Relaxed structures from a DFT study of Si at the coincidence interface of Mo(110) with β-Si3N4(0001)

They can include metastable forms and reference structures, such as a clean host or a free molecule. Learned potentials proposed many of the starting structures, and made any amorphous part.

A periodic cell (Mo89N64Si49), relaxed in r2SCAN with the first 43 atoms held:
202
Lattice="0 7.7175 0 -13.6428 0 0 -1.589 -1.1952 25.0863" pbc="T T T"
Mo -8.42 0.877 0.298
Mo -11.044 1.123 0.42
Mo -5.679 1.087 0.377
Mo -12.134 3.573 0.398
Mo -6.43 3.648 0.365
Mo -1.152 3.65 0.389
Mo -9.145 3.692 0.401
Mo -12.894 6.326 0.419
Mo -1.97 6.362 0.403
Mo -0.095 1.065 0.539
Mo -3.803 3.901 0.468
Mo -4.747 6.328 0.488
Mo -2.956 1.171 0.599
Mo -10.226 6.048 0.669
Mo -7.429 6.262 0.733
N -11.529 1.501 22.033
N -2.222 1.028 22.066
N -6.637 1.457 22.091
Si -14.833 2.458 22.116
N -9.056 4.964 22.099
N -4.761 5.199 22.065
N -13.46 5.405 22.12
Si -10.848 -0.092 22.189
Si -8.401 1.648 22.213
Si -4.013 3.615 22.18
N -2.261 3.849 22.215
Si -1.586 5.47 22.223
Si -7.99 6.339 22.232
N -9.079 0.025 22.329
N -4.514 -0.034 23.431
Si -12.052 2.371 23.426
N -13.751 2.521 23.428
Si -2.784 0.249 23.51
Si -5.623 1.343 23.496
Si -12.49 5.491 23.542
Si -5.175 6.053 23.508
N -11.491 -0.788 23.635
N -8.998 2.539 23.582
N -4.45 2.666 23.573
N -11.335 4.028 23.596
Si -9.538 4.213 23.588
N -6.906 6.341 23.62
N -2.11 6.243 23.74
Mo -10.145 2.358 2.582
Mo -7.404 2.404 2.606
Mo -13.803 4.977 2.602
Mo -11.973 7.518 2.645
Mo -6.495 -0.106 2.724
Mo -12.896 2.394 2.702
Mo -4.698 2.441 2.679
Mo -1.966 2.448 2.658
Mo -11.071 4.91 2.689
Mo -5.589 4.968 2.726
Mo -2.879 5.014 2.679
Mo -9.243 7.55 2.684
Mo -1.065 7.54 2.675
Mo -3.805 7.56 2.68
Mo -8.305 4.926 2.751
Mo -13.787 1.122 4.891
Mo -11.054 1.103 4.903
Mo -8.337 1.115 4.896
Mo -5.596 1.126 4.897
Mo -2.869 1.125 4.909
Mo -11.973 3.669 4.897
Mo -9.237 3.666 4.9
Mo -6.501 3.679 4.92
Mo -3.767 3.702 4.914
Mo -1.057 3.705 4.908
Mo -12.877 6.255 4.891
Mo -10.153 6.252 4.908
Mo -7.422 6.26 4.926
Mo -4.698 6.261 4.927
Mo -1.956 6.272 4.904
Mo -11.966 -0.169 7.125
Mo -9.222 -0.166 7.129
Mo -6.5 -0.16 7.146
Mo -3.767 -0.159 7.14
Mo -1.059 -0.155 7.142
Mo -12.876 2.41 7.127
Mo -10.137 2.399 7.12
Mo -7.399 2.414 7.132
Mo -4.668 2.417 7.129
Mo -1.955 2.419 7.133
Mo -13.781 4.979 7.147
Mo -11.057 4.97 7.128
Mo -8.315 4.971 7.146
Mo -2.863 4.998 7.145
Mo -5.579 4.993 7.154
Mo -11.056 1.142 9.334
Mo -8.304 1.13 9.346
Mo -9.223 3.693 9.343
Mo -12.86 6.268 9.338
Mo -5.588 1.084 9.362
Mo -2.888 1.117 9.38
Mo -13.804 1.168 9.353
Mo -11.933 3.666 9.391
Mo -6.469 3.679 9.363
Mo -3.738 3.715 9.395
Mo -1.055 3.728 9.385
Mo -10.14 6.232 9.367
Mo -7.386 6.259 9.375
Mo -4.698 6.256 9.404
Mo -1.964 6.281 9.396
Mo -9.159 -0.146 11.411
Si -4.743 2.459 11.384
Mo -1.049 -0.16 11.549
Mo -12.012 -0.125 11.47
Mo -7.385 2.424 11.518
Mo -13.577 4.972 11.505
Mo -3.764 -0.075 11.649
Mo -12.896 2.371 11.579
Mo -10.16 2.351 11.598
Mo -8.28 4.845 11.563
Mo -10.947 5.045 11.612
Mo -5.604 5.061 11.606
Mo -6.432 -0.067 11.676
Mo -2.058 2.279 11.658
Mo -2.856 5.049 11.658
N -2.388 0.677 13.102
N -11.572 1.404 13.326
N -2.433 3.618 13.285
N -6.823 1.322 13.465
Si -4.157 3.53 13.491
N -9.172 4.98 13.517
N -4.69 5.166 13.522
Si -1.329 6.138 13.469
Si -10.915 -0.324 13.571
Si -8.558 1.597 13.583
Si -14.359 3.343 13.561
Si -8.049 6.33 13.582
N -9.191 -0.042 13.67
N -13.701 4.987 13.795
N -4.629 0 14.731
Si -2.872 0.254 14.783
Si -5.737 1.373 14.842
Si -12.074 2.215 14.832
N -11.389 3.84 14.838
N -13.82 2.453 14.948
N -4.645 2.745 14.939
Si -9.639 4.069 14.903
Si -5.278 6.085 14.864
N -8.935 2.476 15.021
Si -12.465 5.199 15.011
N -7.036 6.259 14.988
N -2.053 6.444 14.989
N -11.478 6.645 15.023
N -2.355 1.083 16.269
N -11.619 1.394 16.322
Si -1.249 2.449 16.314
Si -4.066 3.656 16.337
N -2.3 3.875 16.254
N -4.8 5.261 16.339
Si -10.884 -0.202 16.419
N -9.123 -0.013 16.403
N -6.651 1.419 16.352
Si -8.409 1.603 16.422
N -9.139 4.896 16.376
N -13.455 5.288 16.445
Si -1.574 5.485 16.367
Si -8.064 6.289 16.412
N -4.583 0.005 17.736
Si -2.826 0.208 17.737
Si -5.631 1.423 17.773
Si -12.131 2.264 17.752
N -13.903 2.404 17.764
N -4.564 2.832 17.79
N -11.408 3.874 17.793
Si -9.642 4.062 17.82
Si -5.299 6.108 17.782
N -7.064 6.276 17.84
N -2.067 6.33 17.812
N -8.881 2.47 17.853
Si -12.452 5.295 17.858
N -11.387 6.702 17.869
N -2.298 1.027 19.195
N -11.617 1.438 19.203
N -6.608 1.461 19.23
Si -1.239 2.441 19.212
Si -4.042 3.665 19.243
N -2.283 3.864 19.227
N -4.807 5.256 19.221
Si -10.853 -0.153 19.289
N -9.093 0.022 19.319
Si -8.373 1.631 19.294
N -9.114 4.908 19.254
N -13.445 5.343 19.287
Si -1.575 5.479 19.273
Si -8.048 6.315 19.296
Si -2.804 0.19 20.647
Si -12.108 2.319 20.622
N -13.874 2.446 20.635
N -11.365 -0.964 20.746
N -4.566 0 20.674
Si -5.611 1.426 20.663
N -8.867 2.483 20.73
N -4.525 2.811 20.687
N -11.389 3.93 20.713
Si -9.611 4.087 20.707
Si -12.434 5.352 20.707
Si -5.284 6.101 20.669
N -7.042 6.309 20.728
N -2.08 6.303 20.729

A periodic cell (Mo89N64Si49), relaxed in r2SCAN with the first 43 atoms held:
202
Lattice="0 7.7175 0 -13.6428 0 0 -1.589 -1.1952 25.0863" pbc="T T T"
Mo -8.42 0.877 0.298
Mo -11.044 1.123 0.42
Mo -5.679 1.087 0.377
Mo -12.134 3.573 0.398
Mo -6.43 3.648 0.365
Mo -1.152 3.65 0.389
Mo -9.145 3.692 0.401
Mo -12.894 6.326 0.419
Mo -1.97 6.362 0.403
Mo -0.095 1.065 0.539
Mo -3.803 3.901 0.468
Mo -4.747 6.328 0.488
Mo -2.956 1.171 0.599
Mo -10.226 6.048 0.669
Mo -7.429 6.262 0.733
N -11.529 1.501 22.033
N -2.222 1.028 22.066
N -6.637 1.457 22.091
Si -14.833 2.458 22.116
N -9.056 4.964 22.099
N -4.761 5.199 22.065
N -13.46 5.405 22.12
Si -10.848 -0.092 22.189
Si -8.401 1.648 22.213
Si -4.013 3.615 22.18
N -2.261 3.849 22.215
Si -1.586 5.47 22.223
Si -7.99 6.339 22.232
N -9.079 0.025 22.329
N -4.514 -0.034 23.431
Si -12.052 2.371 23.426
N -13.751 2.521 23.428
Si -2.784 0.249 23.51
Si -5.623 1.343 23.496
Si -12.49 5.491 23.542
Si -5.175 6.053 23.508
N -11.491 -0.788 23.635
N -8.998 2.539 23.582
N -4.45 2.666 23.573
N -11.335 4.028 23.596
Si -9.538 4.213 23.588
N -6.906 6.341 23.62
N -2.11 6.243 23.74
Mo -10.163 2.346 2.571
Mo -7.419 2.389 2.603
Mo -0.183 4.965 2.596
Mo -11.994 7.504 2.636
Mo -6.506 -0.116 2.718
Mo -12.915 2.382 2.696
Mo -4.714 2.43 2.676
Mo -1.989 2.439 2.654
Mo -11.089 4.899 2.677
Mo -8.317 4.912 2.741
Mo -5.604 4.957 2.725
Mo -2.896 5.003 2.68
Mo -9.256 7.536 2.681
Mo -3.823 7.548 2.679
Mo -1.086 7.528 2.67
Mo -13.834 1.095 4.875
Mo -11.088 1.078 4.889
Mo -8.363 1.095 4.875
Mo -5.624 1.105 4.895
Mo -2.905 1.102 4.913
Mo -12.008 3.641 4.875
Mo -9.268 3.645 4.881
Mo -6.528 3.657 4.912
Mo -3.804 3.676 4.914
Mo -1.091 3.68 4.903
Mo -12.913 6.231 4.877
Mo -10.184 6.232 4.886
Mo -7.449 6.238 4.923
Mo -4.727 6.24 4.923
Mo -2 6.246 4.901
Mo -12.024 -0.2 7.084
Mo -9.272 -0.2 7.105
Mo -3.813 -0.192 7.148
Mo -1.097 -0.201 7.138
Mo -12.933 2.364 7.098
Mo -10.179 2.353 7.089
Mo -7.455 2.382 7.126
Mo -4.724 2.385 7.142
Mo -2.016 2.381 7.134
Mo -13.848 4.935 7.111
Mo -11.104 4.932 7.083
Mo -8.365 4.934 7.1
Mo -6.543 -0.197 7.152
Mo -5.625 4.955 7.154
Mo -2.915 4.964 7.163
Mo -10.177 6.205 9.249
Mo -5.661 1.04 9.328
Mo -13.864 1.118 9.342
Mo -11.114 1.077 9.297
Mo -8.368 1.081 9.342
Mo -12.023 3.587 9.285
Mo -9.315 3.654 9.339
Mo -6.582 3.682 9.32
Mo -12.909 6.187 9.297
Mo -2.931 1.063 9.386
Mo -3.829 3.672 9.406
Mo -1.122 3.656 9.38
Mo -7.469 6.208 9.355
Mo -2.037 6.241 9.418
Mo -4.768 6.224 9.457
Si -11.093 4.85 11.316
Mo -12.005 -0.305 11.361
Mo -9.274 -0.217 11.435
Mo -4.791 2.406 11.394
Mo -13.653 4.927 11.446
Mo -1.034 -0.186 11.523
Mo -7.466 2.407 11.49
Mo -6.541 -0.11 11.637
Mo -12.887 2.333 11.578
Mo -10.242 2.287 11.552
Mo -8.454 4.84 11.621
Mo -2.086 2.26 11.732
Mo -5.708 5.035 11.657
Mo -2.878 4.991 11.664
Mo -3.816 -0.074 11.792
N -2.324 0.666 13.126
N -6.782 1.339 13.449
N -11.491 1.557 13.414
N -2.344 3.642 13.366
Si -10.948 -0.139 13.548
Si -4.093 3.525 13.502
N -4.655 5.195 13.493
Si -1.319 6.104 13.454
Si -8.524 1.606 13.595
Si -14.279 3.361 13.591
N -8.874 4.947 13.618
Si -7.945 6.386 13.613
N -9.172 -0.032 13.657
N -13.634 5.01 13.765
N -4.559 0.038 14.693
Si -2.801 0.265 14.8
Si -5.684 1.411 14.834
Si -11.989 2.321 14.9
N -11.306 3.936 14.874
Si -9.552 4.107 14.933
Si -5.212 6.122 14.868
N -13.742 2.51 14.993
N -8.906 2.485 15.029
N -4.602 2.786 14.978
Si -12.407 5.273 14.986
N -6.948 6.351 15.033
N -2.009 6.443 14.986
N -11.454 6.733 14.985
N -2.293 1.098 16.277
N -6.608 1.446 16.347
Si -1.197 2.478 16.333
N -2.253 3.894 16.286
N -4.742 5.296 16.346
Si -10.843 -0.163 16.409
N -9.079 0.009 16.405
N -11.555 1.445 16.357
Si -8.366 1.622 16.425
Si -4.021 3.684 16.359
N -9.071 4.923 16.407
N -13.406 5.327 16.428
Si -1.524 5.501 16.372
Si -8.007 6.323 16.429
N -4.545 0.03 17.731
Si -2.787 0.225 17.739
Si -5.598 1.447 17.772
Si -12.092 2.291 17.78
N -13.865 2.427 17.788
N -4.533 2.855 17.805
N -11.371 3.9 17.813
Si -9.604 4.082 17.831
Si -5.26 6.134 17.789
N -2.031 6.347 17.812
N -8.847 2.487 17.857
Si -12.417 5.32 17.85
N -7.022 6.303 17.864
N -11.355 6.729 17.856
N -2.275 1.04 19.202
N -11.591 1.45 19.221
N -6.586 1.472 19.227
Si -1.218 2.456 19.221
N -2.261 3.877 19.241
N -4.779 5.274 19.229
Si -10.831 -0.141 19.289
N -9.071 0.033 19.324
Si -8.351 1.642 19.294
Si -4.02 3.681 19.255
N -9.088 4.921 19.268
N -13.422 5.358 19.278
Si -1.551 5.491 19.272
Si -8.024 6.328 19.305
Si -2.793 0.195 20.644
Si -12.098 2.327 20.63
N -13.863 2.454 20.646
N -11.354 -0.959 20.742
N -4.555 0.008 20.676
Si -5.601 1.432 20.664
N -8.857 2.487 20.731
N -4.516 2.817 20.69
N -11.379 3.936 20.721
Si -9.602 4.091 20.707
Si -12.424 5.357 20.706
Si -5.272 6.11 20.672
N -7.029 6.317 20.74
N -2.068 6.31 20.73

A periodic cell (Mo89N64Si49), relaxed in r2SCAN with the first 43 atoms held:
202
Lattice="0 7.7175 0 -13.6428 0 0 -1.589 -1.1952 25.0863" pbc="T T T"
Mo -8.42 0.877 0.298
Mo -11.044 1.123 0.42
Mo -5.679 1.087 0.377
Mo -12.134 3.573 0.398
Mo -6.43 3.648 0.365
Mo -1.152 3.65 0.389
Mo -9.145 3.692 0.401
Mo -12.894 6.326 0.419
Mo -1.97 6.362 0.403
Mo -0.095 1.065 0.539
Mo -3.803 3.901 0.468
Mo -4.747 6.328 0.488
Mo -2.956 1.171 0.599
Mo -10.226 6.048 0.669
Mo -7.429 6.262 0.733
N -11.529 1.501 22.033
N -2.222 1.028 22.066
N -6.637 1.457 22.091
Si -14.833 2.458 22.116
N -9.056 4.964 22.099
N -4.761 5.199 22.065
N -13.46 5.405 22.12
Si -10.848 -0.092 22.189
Si -8.401 1.648 22.213
Si -4.013 3.615 22.18
N -2.261 3.849 22.215
Si -1.586 5.47 22.223
Si -7.99 6.339 22.232
N -9.079 0.025 22.329
N -4.514 -0.034 23.431
Si -12.052 2.371 23.426
N -13.751 2.521 23.428
Si -2.784 0.249 23.51
Si -5.623 1.343 23.496
Si -12.49 5.491 23.542
Si -5.175 6.053 23.508
N -11.491 -0.788 23.635
N -8.998 2.539 23.582
N -4.45 2.666 23.573
N -11.335 4.028 23.596
Si -9.538 4.213 23.588
N -6.906 6.341 23.62
N -2.11 6.243 23.74
Mo -10.156 2.348 2.578
Mo -7.41 2.391 2.603
Mo -0.172 4.966 2.606
Mo -11.984 7.507 2.645
Mo -6.502 -0.117 2.725
Mo -12.905 2.382 2.697
Mo -4.705 2.431 2.678
Mo -1.975 2.436 2.663
Mo -11.081 4.903 2.682
Mo -8.314 4.915 2.746
Mo -5.595 4.958 2.728
Mo -2.887 5.002 2.678
Mo -9.249 7.538 2.686
Mo -3.811 7.547 2.683
Mo -1.075 7.528 2.674
Mo -13.807 1.098 4.893
Mo -11.073 1.085 4.898
Mo -8.358 1.096 4.892
Mo -5.608 1.107 4.896
Mo -2.884 1.102 4.916
Mo -11.994 3.645 4.899
Mo -9.25 3.649 4.888
Mo -6.517 3.662 4.916
Mo -3.782 3.676 4.919
Mo -1.074 3.679 4.905
Mo -12.896 6.232 4.888
Mo -10.172 6.232 4.899
Mo -7.434 6.244 4.924
Mo -4.709 6.24 4.924
Mo -1.974 6.246 4.915
Mo -11.991 -0.205 7.11
Mo -9.254 -0.197 7.119
Mo -6.523 -0.191 7.15
Mo -3.783 -0.189 7.149
Mo -1.073 -0.19 7.136
Mo -12.898 2.379 7.128
Mo -10.171 2.366 7.112
Mo -7.426 2.382 7.123
Mo -4.693 2.389 7.136
Mo -13.812 4.938 7.141
Mo -11.078 4.931 7.115
Mo -8.36 4.948 7.131
Mo -1.97 2.383 7.155
Mo -5.599 4.96 7.153
Mo -2.88 4.966 7.168
Mo -5.625 1.028 9.328
Mo -11.075 1.091 9.344
Mo -8.344 1.102 9.337
Mo -9.247 3.651 9.328
Mo -6.533 3.681 9.309
Mo -12.896 6.209 9.287
Mo -13.799 1.116 9.385
Mo -2.897 1.068 9.381
Mo -11.963 3.62 9.377
Mo -3.784 3.67 9.399
Mo -1.07 3.678 9.42
Mo -10.186 6.199 9.359
Mo -7.439 6.22 9.366
Mo -4.734 6.228 9.441
Mo -2.004 6.243 9.43
Si -12.088 -0.286 11.315
Mo -9.267 -0.185 11.404
Mo -4.753 2.39 11.379
Mo -1.039 -0.191 11.528
Mo -7.409 2.402 11.49
Mo -13.523 4.964 11.512
Mo -6.532 -0.11 11.623
Mo -12.887 2.293 11.628
Mo -10.227 2.349 11.578
Mo -8.328 4.819 11.57
Mo -10.949 4.935 11.574
Mo -5.674 5.031 11.641
Mo -2.05 2.264 11.732
Mo -2.882 4.999 11.664
Mo -3.794 -0.086 11.8
N -2.335 0.665 13.14
N -11.512 1.606 13.423
N -2.356 3.643 13.359
Si -1.394 6.09 13.449
Si -10.988 -0.068 13.486
N -6.813 1.326 13.451
Si -4.107 3.517 13.495
N -9.136 5 13.516
N -4.664 5.187 13.495
N -9.227 -0.001 13.64
Si -8.546 1.628 13.577
Si -14.296 3.362 13.594
Si -8.054 6.379 13.568
N -13.673 5.027 13.771
N -4.599 0.027 14.687
Si -2.835 0.264 14.807
Si -5.712 1.408 14.825
Si -5.264 6.107 14.845
Si -12.024 2.342 14.91
N -11.362 3.961 14.885
Si -9.612 4.121 14.91
N -11.522 6.78 14.912
N -13.772 2.519 15.002
N -8.922 2.517 15.013
N -4.622 2.778 14.972
Si -12.457 5.304 14.988
N -7.025 6.297 14.975
N -2.047 6.443 14.994
N -2.322 1.099 16.281
N -6.635 1.442 16.34
Si -1.23 2.481 16.338
N -2.284 3.898 16.288
N -4.789 5.293 16.331
Si -10.875 -0.148 16.372
N -9.111 0.022 16.376
N -11.578 1.461 16.354
Si -8.392 1.637 16.41
Si -4.054 3.686 16.351
N -9.118 4.936 16.383
N -13.438 5.349 16.433
Si -1.559 5.507 16.377
Si -8.045 6.328 16.405
N -4.569 0.03 17.727
Si -2.812 0.227 17.744
Si -5.62 1.448 17.766
Si -12.115 2.298 17.781
N -13.888 2.431 17.788
N -8.864 2.497 17.847
N -4.556 2.856 17.8
N -11.395 3.908 17.809
Si -9.628 4.09 17.819
Si -12.439 5.329 17.847
Si -5.288 6.134 17.778
N -7.052 6.307 17.839
N -2.059 6.349 17.819
N -11.375 6.738 17.826
N -2.291 1.042 19.204
N -11.605 1.454 19.215
N -6.601 1.474 19.224
Si -1.233 2.458 19.224
Si -4.037 3.682 19.25
N -2.276 3.879 19.241
N -4.801 5.274 19.219
Si -10.844 -0.138 19.272
N -9.085 0.038 19.308
Si -8.364 1.648 19.287
N -9.105 4.926 19.258
N -13.435 5.365 19.278
Si -1.567 5.493 19.275
Si -8.039 6.332 19.294
Si -2.802 0.196 20.648
Si -12.103 2.327 20.63
N -13.869 2.456 20.644
N -11.359 -0.955 20.732
N -4.563 0.008 20.674
Si -5.609 1.433 20.661
N -8.863 2.489 20.729
N -4.524 2.819 20.688
N -11.385 3.938 20.718
Si -9.607 4.094 20.704
Si -12.429 5.361 20.703
Si -5.281 6.11 20.67
N -7.039 6.318 20.73
N -2.076 6.31 20.733

A periodic cell (Mo89N64Si49), relaxed in r2SCAN with the first 43 atoms held:
202
Lattice="0 7.7175 0 -13.6428 0 0 -1.589 -1.1952 25.0863" pbc="T T T"
Mo -8.42 0.877 0.298
Mo -11.044 1.123 0.42
Mo -5.679 1.087 0.377
Mo -12.134 3.573 0.398
Mo -6.43 3.648 0.365
Mo -1.152 3.65 0.389
Mo -9.145 3.692 0.401
Mo -12.894 6.326 0.419
Mo -1.97 6.362 0.403
Mo -0.095 1.065 0.539
Mo -3.803 3.901 0.468
Mo -4.747 6.328 0.488
Mo -2.956 1.171 0.599
Mo -10.226 6.048 0.669
Mo -7.429 6.262 0.733
N -11.529 1.501 22.033
N -2.222 1.028 22.066
N -6.637 1.457 22.091
Si -14.833 2.458 22.116
N -9.056 4.964 22.099
N -4.761 5.199 22.065
N -13.46 5.405 22.12
Si -10.848 -0.092 22.189
Si -8.401 1.648 22.213
Si -4.013 3.615 22.18
N -2.261 3.849 22.215
Si -1.586 5.47 22.223
Si -7.99 6.339 22.232
N -9.079 0.025 22.329
N -4.514 -0.034 23.431
Si -12.052 2.371 23.426
N -13.751 2.521 23.428
Si -2.784 0.249 23.51
Si -5.623 1.343 23.496
Si -12.49 5.491 23.542
Si -5.175 6.053 23.508
N -11.491 -0.788 23.635
N -8.998 2.539 23.582
N -4.45 2.666 23.573
N -11.335 4.028 23.596
Si -9.538 4.213 23.588
N -6.906 6.341 23.62
N -2.11 6.243 23.74
Mo -10.152 2.361 2.578
Mo -7.404 2.405 2.601
Mo -0.167 4.979 2.605
Mo -11.981 7.521 2.645
Mo -6.495 -0.104 2.719
Mo -12.902 2.396 2.697
Mo -4.699 2.442 2.676
Mo -1.968 2.448 2.661
Mo -11.078 4.912 2.684
Mo -8.308 4.929 2.745
Mo -5.587 4.971 2.723
Mo -2.88 5.014 2.678
Mo -1.071 7.541 2.67
Mo -9.246 7.553 2.679
Mo -3.803 7.558 2.682
Mo -13.796 1.122 4.896
Mo -11.067 1.109 4.894
Mo -8.345 1.117 4.881
Mo -5.592 1.129 4.889
Mo -2.87 1.125 4.914
Mo -11.989 3.674 4.893
Mo -9.244 3.674 4.883
Mo -6.502 3.683 4.908
Mo -3.767 3.701 4.915
Mo -1.062 3.706 4.909
Mo -12.891 6.257 4.888
Mo -10.169 6.261 4.899
Mo -7.419 6.268 4.913
Mo -4.695 6.264 4.919
Mo -1.962 6.271 4.915
Mo -11.981 -0.156 7.123
Mo -9.234 -0.162 7.104
Mo -6.51 -0.156 7.147
Mo -1.055 -0.151 7.146
Mo -12.886 2.419 7.127
Mo -10.15 2.406 7.082
Mo -7.398 2.415 7.103
Mo -4.675 2.419 7.127
Mo -11.068 4.984 7.114
Mo -8.329 4.993 7.098
Mo -5.578 4.993 7.142
Mo -3.765 -0.158 7.151
Mo -1.96 2.42 7.151
Mo -13.785 4.983 7.167
Mo -2.866 5 7.165
Mo -11.061 1.122 9.313
Mo -8.332 1.144 9.317
Mo -5.614 1.067 9.319
Mo -9.204 3.72 9.265
Mo -6.505 3.72 9.291
Mo -12.861 6.276 9.342
Mo -2.878 1.111 9.38
Mo -13.802 1.187 9.394
Mo -11.923 3.677 9.378
Mo -3.768 3.711 9.399
Mo -1.057 3.722 9.407
Mo -10.157 6.26 9.354
Mo -7.422 6.252 9.356
Mo -4.71 6.266 9.44
Mo -1.979 6.286 9.442
Si -10.105 2.514 11.306
Mo -9.205 -0.07 11.39
Mo -4.742 2.416 11.374
Mo -12.029 -0.092 11.522
Mo -7.405 2.436 11.493
Mo -13.557 4.987 11.52
Mo -1.022 -0.17 11.557
Mo -6.498 -0.095 11.612
Mo -12.793 2.411 11.598
Mo -8.317 4.838 11.55
Mo -10.95 5.063 11.587
Mo -2.042 2.294 11.716
Mo -2.87 5.005 11.668
Mo -5.669 5.056 11.653
Mo -3.794 -0.034 11.779
N -2.331 0.686 13.142
N -11.809 1.175 13.447
N -6.748 1.302 13.436
N -2.357 3.654 13.363
Si -8.47 1.572 13.546
Si -4.101 3.512 13.499
N -9.184 4.998 13.504
N -4.655 5.181 13.497
Si -1.348 6.097 13.476
Si -10.903 -0.352 13.615
N -9.179 -0.022 13.635
Si -14.307 3.353 13.601
Si -8.03 6.327 13.554
N -13.665 5 13.798
N -4.585 0.007 14.709
Si -2.828 0.255 14.811
Si -5.684 1.39 14.832
N -11.387 3.767 14.824
Si -12.111 2.13 14.858
Si -9.644 4.049 14.874
Si -5.254 6.092 14.851
N -13.826 2.473 14.996
N -8.92 2.455 14.956
N -4.614 2.767 14.974
Si -12.436 5.153 15.026
N -7.019 6.253 14.968
N -2.027 6.439 15.006
N -11.41 6.563 15.058
N -2.34 1.084 16.294
N -6.634 1.419 16.33
Si -1.252 2.462 16.347
N -2.293 3.885 16.296
N -4.786 5.278 16.336
Si -10.864 -0.237 16.436
N -9.106 -0.031 16.388
N -11.621 1.349 16.352
Si -8.396 1.588 16.387
Si -4.056 3.672 16.357
N -9.121 4.867 16.354
Si -1.554 5.484 16.386
Si -8.049 6.267 16.393
N -13.438 5.272 16.455
N -4.578 0.011 17.736
Si -2.819 0.208 17.751
Si -5.626 1.43 17.766
Si -12.124 2.245 17.763
N -13.896 2.404 17.786
N -8.872 2.451 17.825
N -4.564 2.841 17.803
N -11.396 3.855 17.791
Si -9.63 4.046 17.804
Si -5.293 6.115 17.78
N -7.058 6.266 17.831
N -2.052 6.335 17.824
Si -12.439 5.276 17.869
N -11.367 6.676 17.888
N -2.298 1.031 19.206
N -11.611 1.427 19.215
N -6.606 1.458 19.223
Si -1.236 2.443 19.225
N -2.28 3.864 19.242
N -9.103 4.894 19.243
N -4.801 5.262 19.221
Si -10.846 -0.163 19.298
N -9.087 0.013 19.316
Si -8.37 1.623 19.281
Si -4.04 3.669 19.251
N -13.439 5.335 19.293
Si -1.569 5.478 19.281
Si -8.043 6.306 19.287
Si -12.104 2.317 20.624
N -13.87 2.446 20.643
N -4.567 0.001 20.677
Si -2.805 0.19 20.651
Si -5.612 1.426 20.66
N -8.864 2.477 20.722
N -4.528 2.813 20.691
N -11.383 3.927 20.713
Si -9.605 4.083 20.701
Si -12.429 5.347 20.711
Si -5.283 6.102 20.668
N -7.042 6.306 20.726
N -2.078 6.305 20.734
N -11.359 -0.97 20.753
